Relaxed point defects in Si3N4 (P63/m)

Each is one defect in a periodic cell, named by the atoms that it adds and removes. Nearby atoms may have rearranged, and its site needn't be the most stable one. Unless it was free, the lattice is the bulk crystal's, which may come from another functional.

Se in place of one N atom (N47SeSi36, charge -1), loosely relaxed in r2SCAN:
84
Lattice="3.8028 -6.5866 5.8114 -7.6056 0 5.8114 -3.8028 -6.5866 -5.8114" pbc="T T T"
N -6.203 -6.421 -2.158
N -2.363 -4.47 -2.22
N -2.772 -8.818 -2.148
Si -1.42 -7.722 -2.082
Si -1.565 -4.985 -0.756
N -0.983 -11.152 -0.75
Si -3.618 -9.338 -0.719
N -5.193 -8.606 -0.734
N -8.989 -6.819 -0.73
N -1.674 -6.679 -0.747
Si -6.186 -5.464 -0.717
N -4.786 -4.433 -0.735
N -1.335 -1.956 -0.739
Si -0.181 -10.757 0.729
N -7.579 -8.781 0.729
N -2.888 -8.838 0.726
Se -0.205 -8.588 0.738
Si -5.977 -8.115 0.735
Si -2.825 -7.006 0.728
N -6.241 -6.401 0.736
N -2.322 -4.438 0.725
Si -3.981 -3.928 0.718
N -3.791 -2.204 0.716
Si -2.191 -1.561 0.721
Si -8.953 -7.739 0.754
Si -2.429 -12.085 2.192
Si -5.4 -11.683 2.181
N -0.976 -11.159 2.207
N -3.802 -11.047 2.189
Si -3.613 -9.339 2.174
N -5.197 -8.613 2.208
N -9.012 -6.811 2.226
N -1.673 -6.688 2.202
Si -6.182 -5.454 2.178
Si 1.428 -5.411 2.183
Si -9.149 -5.086 2.198
Si -1.567 -4.997 2.204
N -7.558 -4.411 2.185
N -4.789 -4.417 2.175
N 0.044 -4.39 2.18
Si -7.316 -2.707 2.19
Si 0.246 -2.673 2.192
N -1.339 -1.965 2.181
Si -1.418 -7.72 3.543
N -6.203 -11.204 3.644
Si -0.197 -10.488 3.618
N -2.732 -8.857 3.589
N -7.608 -8.77 3.649
Si -6.005 -8.116 3.649
Si 1.606 -8.13 3.613
N -6.164 -6.385 3.644
N 1.388 -6.41 3.597
Si -3.989 -3.888 3.623
N -6.528 -2.206 3.646
N -3.787 -2.187 3.594
Si -2.194 -1.548 3.633
Si -5.157 -1.163 3.626
Si -7.794 -10.493 3.655
N -0.006 -8.765 3.651
N -2.385 -4.502 3.66
Si -5.343 -11.689 5.074
N -3.762 -11.006 5.082
Si -3.515 -9.303 5.056
N -5.05 -8.519 5.053
N -1.458 -6.814 5.057
Si 1.367 -5.497 5.069
Si -6.168 -5.402 5.074
Si -1.605 -5.09 5.081
N -0.001 -4.458 5.081
N -7.556 -4.383 5.08
N -4.785 -4.374 5.071
Si -7.356 -2.665 5.092
N -6.168 -11.311 6.534
N -2.734 -8.812 6.528
Si -5.745 -7.997 6.535
Si -1.364 -7.754 6.51
N 1.393 -6.426 6.535
N -6.012 -6.299 6.53
N -2.423 -4.636 6.544
Si -3.99 -3.902 6.544
N -6.557 -2.171 6.55
N -5.042 -8.506 8.016
N -1.427 -6.815 7.978
N -4.787 -4.385 8.011

Se in place of one N atom (N47SeSi36, atomic moments summing to 0.5 μB), loosely relaxed in r2SCAN:
84
Lattice="3.8028 -6.5866 5.8114 -7.6056 0 5.8114 -3.8028 -6.5866 -5.8114" pbc="T T T"
N -2.779 -8.804 -2.154
N -6.213 -6.419 -2.163
N -2.371 -4.484 -2.226
Si -1.408 -7.74 -2.117
N -0.992 -11.152 -0.752
N -1.647 -6.68 -0.764
Si -1.571 -4.965 -0.768
Si -3.635 -9.322 -0.736
N -5.197 -8.586 -0.735
N -8.983 -6.817 -0.731
Si -6.19 -5.466 -0.722
N -4.782 -4.447 -0.736
N -1.346 -1.964 -0.737
Si -0.186 -10.789 0.726
N -7.592 -8.783 0.73
N -2.917 -8.795 0.725
Se -0.17 -8.624 0.739
Si -6 -8.125 0.735
Si -8.962 -7.739 0.746
Si -2.495 -7.101 0.726
N -6.182 -6.403 0.735
N -2.374 -4.527 0.725
Si -4.003 -3.911 0.718
N -3.79 -2.201 0.715
Si -2.195 -1.546 0.718
Si -2.441 -12.081 2.191
Si -5.404 -11.678 2.181
N -0.986 -11.158 2.205
N -3.807 -11.03 2.181
Si -3.628 -9.327 2.189
N -5.196 -8.588 2.207
N -9.003 -6.81 2.219
N -1.652 -6.686 2.218
Si -6.187 -5.455 2.181
Si 1.419 -5.407 2.186
Si -9.148 -5.085 2.19
Si -1.576 -4.973 2.218
N -7.561 -4.411 2.18
N -4.786 -4.432 2.176
N 0.032 -4.383 2.179
Si -7.316 -2.705 2.192
Si 0.237 -2.665 2.185
N -1.353 -1.975 2.175
N -6.202 -11.2 3.645
Si -0.202 -10.494 3.614
N -2.733 -8.851 3.593
Si 1.605 -8.126 3.614
Si -1.407 -7.735 3.577
N -6.183 -6.382 3.649
N 1.366 -6.407 3.598
Si -3.999 -3.888 3.628
N -6.528 -2.207 3.647
N -3.793 -2.19 3.593
Si -2.207 -1.544 3.627
Si -5.159 -1.162 3.626
Si -7.795 -10.501 3.654
N -7.606 -8.776 3.65
N -0.005 -8.772 3.652
Si -6.006 -8.11 3.655
N -2.396 -4.511 3.665
Si -5.344 -11.69 5.071
N -3.763 -11.007 5.084
Si -3.516 -9.304 5.064
N -5.045 -8.51 5.055
N -1.452 -6.807 5.062
Si 1.356 -5.492 5.068
Si -6.178 -5.397 5.076
Si -1.609 -5.083 5.091
N -7.568 -4.376 5.085
N -4.794 -4.375 5.074
N -0.007 -4.44 5.087
Si -7.36 -2.658 5.09
N -6.172 -11.319 6.531
N -2.729 -8.814 6.531
Si -5.725 -7.98 6.537
Si -1.365 -7.749 6.518
N 1.384 -6.418 6.534
N -6.033 -6.294 6.533
N -2.429 -4.628 6.548
Si -4.001 -3.905 6.546
N -6.566 -2.164 6.548
N -5.04 -8.499 8.019
N -1.423 -6.809 7.98
N -4.796 -4.385 8.014

Se in place of one N atom (N47SeSi36, charge +1), loosely relaxed in r2SCAN:
84
Lattice="3.8028 -6.5866 5.8114 -7.6056 0 5.8114 -3.8028 -6.5866 -5.8114" pbc="T T T"
N -2.765 -8.755 -2.182
N -6.171 -6.405 -2.17
N -2.438 -4.606 -2.122
N -1.22 -10.874 -0.807
Si -3.569 -9.312 -0.756
N -8.859 -6.861 -0.779
N -5.114 -8.546 -0.714
N -1.45 -6.756 -0.727
Si -6.184 -5.454 -0.717
Si -1.591 -5.025 -0.679
N -4.806 -4.416 -0.708
N -1.358 -1.97 -0.733
Si -0.862 -10.123 0.728
N -2.61 -8.94 0.733
N -7.552 -8.812 0.727
N -0.044 -8.652 0.737
Si -5.976 -8.119 0.726
Si -8.909 -7.757 0.724
Si -1.392 -7.603 0.744
N -6.167 -6.397 0.732
Si -4.003 -3.91 0.737
N -3.785 -2.201 0.711
Si -2.193 -1.522 0.723
N -2.413 -4.587 0.761
Si -2.487 -12.053 2.203
N -3.865 -11.018 2.173
Si -3.582 -9.322 2.21
N -5.128 -8.554 2.173
N -8.863 -6.848 2.226
N -1.467 -6.75 2.21
Si -6.187 -5.454 2.182
Si 1.392 -5.429 2.172
Si -1.582 -5.021 2.207
N -7.572 -4.398 2.194
N -4.811 -4.417 2.18
N 0.019 -4.379 2.186
Si -7.387 -2.675 2.18
Si 0.246 -2.66 2.166
N -1.342 -1.969 2.169
N -1.223 -10.869 2.264
Si -9.089 -5.143 2.367
N -6.265 -11.267 3.567
Si -7.835 -10.506 3.625
Si -0.235 -10.484 3.642
N -2.795 -8.764 3.644
N -0.007 -8.776 3.618
Si -5.984 -8.119 3.635
Si 1.593 -8.125 3.628
Si -1.394 -7.743 3.636
N -6.17 -6.396 3.641
N 1.409 -6.401 3.612
N -2.428 -4.613 3.644
Si -4.006 -3.927 3.63
N -6.57 -2.177 3.623
N -3.752 -2.23 3.602
Si -2.169 -1.541 3.632
Si -5.132 -1.212 3.596
N -7.568 -8.808 3.672
Si -8.948 -7.774 3.663
Si -5.287 -11.75 4.892
N -3.773 -10.991 5.069
Si -3.589 -9.269 5.095
N -5.188 -8.605 5.1
N -1.409 -6.81 5.083
Si 1.313 -5.463 5.056
Si -6.215 -5.431 5.084
Si -1.627 -5.096 5.079
N -7.595 -4.384 5.093
N -4.831 -4.399 5.074
N -0.05 -4.419 5.09
Si -7.369 -2.661 5.085
Se -6.717 -11.625 6.534
N -2.778 -8.78 6.538
Si -6.013 -8.104 6.539
Si -1.369 -7.769 6.523
N -6.181 -6.38 6.534
N 1.413 -6.378 6.534
N -2.468 -4.669 6.51
Si -4.02 -3.924 6.526
N -6.544 -2.15 6.531
Si -1.639 -5.121 7.933
N -5.19 -8.599 7.981
N -1.386 -6.829 7.97
N -4.826 -4.402 7.977

Se in place of one N atom (N47SeSi36, charge -3), loosely relaxed in r2SCAN:
84
Lattice="3.8028 -6.5866 5.8114 -7.6056 0 5.8114 -3.8028 -6.5866 -5.8114" pbc="T T T"
Se -3.566 -6.341 -5.153
N -2.78 -8.706 -2.205
N -6.134 -6.39 -2.205
N -2.456 -4.649 -2.238
N -8.705 -6.862 -0.805
Si -1.614 -5.07 -0.806
N -1.124 -10.803 -0.684
Si -3.574 -9.224 -0.741
N -5.178 -8.547 -0.732
N -1.405 -6.787 -0.74
Si -6.171 -5.422 -0.748
N -4.778 -4.393 -0.715
N -1.377 -2.009 -0.722
N -7.593 -8.786 0.733
N -2.815 -8.702 0.726
N -0.006 -8.735 0.74
Si -6.025 -8.09 0.726
Si -9.004 -7.688 0.719
Si -1.379 -7.728 0.71
N -6.154 -6.362 0.715
N -2.41 -4.623 0.717
Si -3.994 -3.91 0.733
N -3.786 -2.187 0.724
Si -2.191 -1.48 0.726
Si -0.108 -10.536 0.886
Si -9.389 -4.969 1.786
N -7.645 -4.333 2.145
Si -2.465 -11.974 2.195
N -3.861 -10.953 2.188
Si -3.59 -9.247 2.182
N -5.177 -8.539 2.181
N -8.8 -6.755 2.183
N -1.402 -6.779 2.173
Si -6.306 -5.406 2.167
Si 1.417 -5.422 2.206
Si -1.576 -5.063 2.171
N -4.833 -4.418 2.176
N 0.016 -4.403 2.209
Si -7.391 -2.655 2.181
Si 0.244 -2.688 2.165
N -1.373 -2.025 2.164
Si -5.433 -11.656 2.251
N -1.206 -10.809 2.264
Si -0.192 -10.483 3.618
N -7.576 -8.778 3.647
N -2.804 -8.688 3.632
N 0.012 -8.747 3.649
Si -6.003 -8.093 3.64
Si -8.938 -7.699 3.589
Si -1.375 -7.72 3.626
N -6.169 -6.365 3.637
N -2.425 -4.642 3.635
Si -4.009 -3.944 3.622
N -6.564 -2.165 3.642
N -3.763 -2.247 3.57
Si -2.191 -1.53 3.614
Si -5.122 -1.187 3.616
N -6.224 -11.242 3.745
Si -7.797 -10.491 3.723
Si 1.605 -8.085 3.651
N 1.429 -6.352 3.676
N -3.702 -10.954 4.987
Si -3.572 -9.256 5.083
N -5.165 -8.547 5.103
N -1.407 -6.773 5.083
Si -6.22 -5.425 5.088
Si 1.379 -5.362 5.119
Si -1.598 -5.053 5.109
N -7.613 -4.406 5.057
N -4.802 -4.422 5.09
N -0.025 -4.347 5.083
Si -7.372 -2.7 5.087
Si -5.283 -11.752 5.254
N -2.771 -8.724 6.536
Si -1.356 -7.723 6.535
N -6.461 -2.385 6.531
Si -6.025 -8.101 6.555
N -6.174 -6.359 6.552
N 1.217 -6.351 6.55
N -2.446 -4.634 6.57
Si -4.021 -3.889 6.566
N -5.145 -8.469 8.008
N -1.405 -6.795 7.997
N -4.784 -4.416 8.04

Se in place of one N atom (N47SeSi36, charge -2, atomic moments summing to 0.5 μB), loosely relaxed in r2SCAN:
84
Lattice="3.8028 -6.5866 5.8114 -7.6056 0 5.8114 -3.8028 -6.5866 -5.8114" pbc="T T T"
Se -3.56 -6.165 -5.292
N -2.443 -4.646 -2.286
N -2.786 -8.7 -2.203
N -6.152 -6.373 -2.197
N -1.233 -10.759 -0.767
N -8.709 -6.848 -0.754
Si -1.598 -5.061 -0.808
Si -3.571 -9.237 -0.739
N -5.165 -8.538 -0.74
N -1.398 -6.782 -0.74
Si -6.214 -5.421 -0.732
N -4.795 -4.401 -0.736
N -1.38 -2.009 -0.724
Si -0.276 -10.512 0.742
N -7.554 -8.815 0.732
N -2.814 -8.707 0.73
N -0.012 -8.747 0.736
Si -5.991 -8.096 0.725
Si -8.922 -7.743 0.724
Si -1.388 -7.72 0.72
N -6.141 -6.371 0.727
N -2.409 -4.616 0.694
Si -3.994 -3.908 0.712
N -3.793 -2.188 0.72
Si -2.208 -1.483 0.718
Si -9.173 -5.069 1.947
Si -2.483 -11.98 2.193
N -3.86 -10.95 2.207
N -1.201 -10.818 2.228
Si -3.588 -9.247 2.19
N -5.17 -8.542 2.187
N -8.791 -6.809 2.19
N -1.404 -6.777 2.18
Si -6.213 -5.423 2.184
Si 1.401 -5.423 2.194
Si -1.581 -5.057 2.164
N -7.548 -4.354 2.225
N -4.792 -4.414 2.17
N 0.013 -4.386 2.193
Si -7.367 -2.656 2.196
Si 0.241 -2.669 2.167
N -1.356 -1.972 2.152
Si -5.431 -11.657 2.267
Si -0.211 -10.485 3.597
N -7.572 -8.785 3.648
N 0.01 -8.759 3.64
N -2.8 -8.711 3.644
Si -5.994 -8.103 3.644
Si 1.603 -8.098 3.643
Si -8.938 -7.729 3.616
Si -1.379 -7.728 3.635
N -6.147 -6.377 3.644
N -2.422 -4.634 3.632
Si -3.995 -3.925 3.624
N -3.757 -2.226 3.586
Si -2.184 -1.51 3.614
Si -5.114 -1.164 3.64
Si -7.821 -10.489 3.681
N 1.416 -6.367 3.655
N -6.558 -2.143 3.655
N -6.254 -11.244 3.751
N -3.769 -10.961 5.063
Si -3.582 -9.262 5.096
N -5.168 -8.552 5.107
N -1.408 -6.781 5.088
Si -6.212 -5.428 5.088
Si 1.33 -5.383 5.092
Si -1.612 -5.064 5.11
N -7.601 -4.394 5.069
N -4.802 -4.413 5.085
N -0.051 -4.354 5.083
Si -7.369 -2.681 5.091
Si -5.396 -11.741 5.312
N -2.771 -8.734 6.546
Si -1.362 -7.722 6.547
N -6.183 -6.37 6.549
N 1.228 -6.351 6.545
N -6.481 -2.294 6.535
Si -6.022 -8.11 6.551
N -2.443 -4.656 6.579
Si -4.004 -3.918 6.555
N -5.154 -8.525 8.002
N -1.398 -6.791 8.011
N -4.803 -4.413 8.012

Se in place of one N atom (N47SeSi36, charge +1), relaxed in HSE06:
84
Lattice="3.8028 -6.5866 5.8114 -7.6056 0 5.8114 -3.8028 -6.5866 -5.8114" pbc="T T T"
N -2.785 -8.778 -2.163
N -6.247 -6.413 -2.162
N -2.401 -4.534 -2.216
N -1.019 -11.166 -0.762
N -1.555 -6.706 -0.761
Si -3.648 -9.279 -0.746
N -5.211 -8.57 -0.734
N -8.986 -6.814 -0.733
Si -6.211 -5.46 -0.723
Si -1.601 -4.976 -0.748
N -4.81 -4.435 -0.737
N -1.358 -1.948 -0.736
Si -0.226 -10.946 0.725
N -7.605 -8.781 0.736
Se 0 -8.781 0.748
N -2.928 -8.722 0.723
Si -6.018 -8.117 0.734
Si -8.973 -7.74 0.734
Si -1.761 -7.502 0.726
N -6.178 -6.394 0.734
N -2.424 -4.562 0.722
Si -4.027 -3.902 0.719
N -3.802 -2.194 0.712
Si -2.211 -1.536 0.719
Si -2.488 -12.076 2.197
Si -5.417 -11.66 2.179
N -1.015 -11.17 2.212
N -3.823 -10.992 2.177
Si -3.636 -9.285 2.196
N -5.202 -8.565 2.204
N -8.995 -6.808 2.204
N -1.561 -6.708 2.213
Si -6.206 -5.447 2.178
Si 1.383 -5.381 2.195
Si -9.153 -5.092 2.196
Si -1.608 -4.979 2.198
N -7.581 -4.401 2.177
N -4.813 -4.419 2.175
N -0.002 -4.364 2.177
Si -7.311 -2.703 2.198
Si 0.216 -2.651 2.179
N -1.37 -1.959 2.176
N -6.215 -11.196 3.648
Si -0.218 -10.504 3.62
N -2.727 -8.825 3.595
N 0.001 -8.781 3.636
Si 1.602 -8.109 3.62
Si -1.383 -7.731 3.621
N -6.208 -6.37 3.648
N 1.328 -6.398 3.595
Si -4.02 -3.89 3.627
N -3.802 -2.195 3.593
Si -2.225 -1.537 3.627
Si -5.161 -1.158 3.628
Si -7.805 -10.507 3.65
N -7.605 -8.781 3.673
Si -6.01 -8.091 3.65
Si -9 -7.745 3.651
N -2.429 -4.553 3.65
N -6.532 -2.204 3.65
N -5.03 -8.472 5.05
Si -5.349 -11.692 5.065
N -3.78 -10.992 5.088
Si -3.508 -9.297 5.064
N -1.436 -6.788 5.076
Si 1.309 -5.485 5.063
Si -6.211 -5.372 5.065
Si -1.623 -5.062 5.09
N -7.602 -4.363 5.087
N -4.816 -4.373 5.077
N -0.024 -4.402 5.088
Si -7.375 -2.648 5.089
N -6.192 -11.346 6.534
N -2.739 -8.791 6.534
Si -5.616 -7.895 6.537
Si -1.365 -7.732 6.531
N 1.363 -6.404 6.533
N -6.088 -6.274 6.533
N -2.448 -4.623 6.546
Si -4.02 -3.9 6.545
N -6.582 -2.153 6.546
N -5.029 -8.468 8.024
N -1.421 -6.793 7.988
N -4.816 -4.384 8.015

Se in place of one N atom (N47SeSi36, atomic moments summing to 0.5 μB), loosely relaxed in HSE06:
84
Lattice="3.8028 -6.5866 5.8114 -7.6056 0 5.8114 -3.8028 -6.5866 -5.8114" pbc="T T T"
N -2.778 -8.801 -2.154
N -6.213 -6.42 -2.164
N -2.376 -4.486 -2.228
Si -1.403 -7.741 -2.115
N -0.992 -11.151 -0.751
N -1.644 -6.678 -0.765
Si -1.575 -4.961 -0.769
Si -3.634 -9.323 -0.736
N -5.195 -8.585 -0.734
N -8.982 -6.817 -0.73
Si -6.192 -5.466 -0.723
N -4.785 -4.446 -0.736
N -1.346 -1.964 -0.738
Si -0.189 -10.777 0.726
N -7.589 -8.782 0.731
N -2.915 -8.795 0.727
Se -0.174 -8.625 0.739
Si -5.997 -8.125 0.736
Si -8.96 -7.739 0.747
Si -2.481 -7.108 0.725
N -6.182 -6.402 0.735
N -2.376 -4.528 0.724
Si -4.005 -3.912 0.719
N -3.79 -2.203 0.715
Si -2.195 -1.55 0.718
Si -2.441 -12.082 2.19
Si -5.404 -11.678 2.181
N -0.987 -11.156 2.203
N -3.806 -11.03 2.182
Si -3.628 -9.326 2.191
N -5.194 -8.586 2.209
N -9.002 -6.811 2.221
N -1.649 -6.683 2.219
Si -6.189 -5.454 2.182
Si 1.42 -5.407 2.186
Si -9.15 -5.087 2.188
Si -1.577 -4.969 2.218
N -7.563 -4.411 2.18
N -4.788 -4.431 2.178
N 0.034 -4.383 2.18
Si -7.318 -2.706 2.191
Si 0.239 -2.666 2.184
N -1.351 -1.975 2.176
N -6.204 -11.203 3.645
Si -0.207 -10.493 3.613
N -2.733 -8.846 3.594
Si 1.605 -8.129 3.612
Si -1.402 -7.736 3.575
N -6.182 -6.381 3.649
N 1.367 -6.41 3.597
Si -4 -3.886 3.628
N -6.528 -2.206 3.645
N -3.792 -2.189 3.593
Si -2.205 -1.546 3.627
Si -5.158 -1.161 3.627
Si -7.796 -10.501 3.655
N -7.604 -8.777 3.65
N -0.004 -8.773 3.654
Si -6.007 -8.109 3.657
N -2.397 -4.511 3.668
Si -5.345 -11.69 5.073
N -3.765 -11.006 5.084
Si -3.517 -9.303 5.064
N -5.049 -8.512 5.058
N -1.448 -6.808 5.061
Si 1.358 -5.494 5.067
Si -6.179 -5.396 5.076
Si -1.606 -5.083 5.091
N -7.569 -4.377 5.083
N -4.794 -4.375 5.075
N -0.004 -4.441 5.086
Si -7.36 -2.659 5.089
N -6.178 -11.319 6.532
N -2.73 -8.81 6.531
Si -5.74 -7.984 6.537
Si -1.362 -7.749 6.517
N 1.386 -6.421 6.533
N -6.035 -6.295 6.533
N -2.429 -4.629 6.547
Si -4 -3.903 6.546
N -6.566 -2.163 6.547
N -5.044 -8.503 8.014
N -1.422 -6.81 7.98
N -4.795 -4.386 8.014

Se in place of one N atom (N47SeSi36, charge -1), loosely relaxed in HSE06:
84
Lattice="3.8028 -6.5866 5.8114 -7.6056 0 5.8114 -3.8028 -6.5866 -5.8114" pbc="T T T"
N -6.202 -6.422 -2.16
N -2.367 -4.473 -2.221
N -2.772 -8.816 -2.149
Si -1.416 -7.724 -2.078
Si -1.568 -4.985 -0.756
N -0.982 -11.15 -0.748
Si -3.614 -9.336 -0.718
N -5.189 -8.603 -0.734
N -8.988 -6.82 -0.728
N -1.674 -6.68 -0.745
Si -6.187 -5.465 -0.719
N -4.787 -4.434 -0.735
N -1.336 -1.957 -0.741
Si -0.183 -10.739 0.728
N -7.575 -8.78 0.73
N -2.884 -8.83 0.727
Se -0.21 -8.593 0.738
Si -5.973 -8.114 0.736
Si -2.832 -6.998 0.729
N -6.239 -6.4 0.735
N -2.325 -4.44 0.726
Si -3.983 -3.929 0.719
N -3.792 -2.206 0.716
Si -2.192 -1.566 0.72
Si -8.95 -7.74 0.757
Si -2.427 -12.086 2.19
Si -5.398 -11.682 2.181
N -0.976 -11.156 2.204
N -3.8 -11.046 2.19
Si -3.611 -9.337 2.173
N -5.194 -8.608 2.211
N -9.011 -6.813 2.229
N -1.673 -6.688 2.199
Si -6.183 -5.454 2.178
Si 1.429 -5.412 2.183
Si -9.151 -5.088 2.197
Si -1.568 -4.995 2.205
N -7.561 -4.412 2.184
N -4.791 -4.417 2.178
N 0.045 -4.391 2.181
Si -7.318 -2.708 2.19
Si 0.247 -2.674 2.19
N -1.337 -1.965 2.18
Si -1.414 -7.721 3.539
N -6.203 -11.206 3.644
Si -0.2 -10.485 3.617
N -2.733 -8.853 3.59
N -7.607 -8.771 3.649
Si 1.606 -8.133 3.61
N -6.164 -6.384 3.645
N 1.388 -6.412 3.596
Si -3.988 -3.885 3.624
N -6.527 -2.207 3.645
N -3.786 -2.185 3.593
Si -2.192 -1.55 3.632
Si -5.156 -1.163 3.627
Si -7.794 -10.492 3.655
N -0.005 -8.766 3.653
Si -6.006 -8.116 3.653
N -2.387 -4.505 3.661
Si -5.345 -11.69 5.076
N -3.764 -11.007 5.082
Si -3.516 -9.303 5.057
N -5.053 -8.521 5.058
N -1.453 -6.815 5.053
Si 1.371 -5.499 5.069
Si -6.169 -5.401 5.074
Si -1.601 -5.09 5.081
N 0.003 -4.458 5.08
N -7.558 -4.384 5.079
N -4.784 -4.374 5.073
Si -7.356 -2.667 5.091
N -6.174 -11.312 6.535
N -2.735 -8.809 6.529
Si -5.764 -8.002 6.534
Si -1.362 -7.754 6.508
N 1.397 -6.429 6.534
N -6.013 -6.299 6.53
N -2.421 -4.636 6.544
Si -3.988 -3.9 6.544
N -6.556 -2.17 6.548
N -5.046 -8.509 8.01
N -1.425 -6.816 7.977
N -4.785 -4.387 8.011
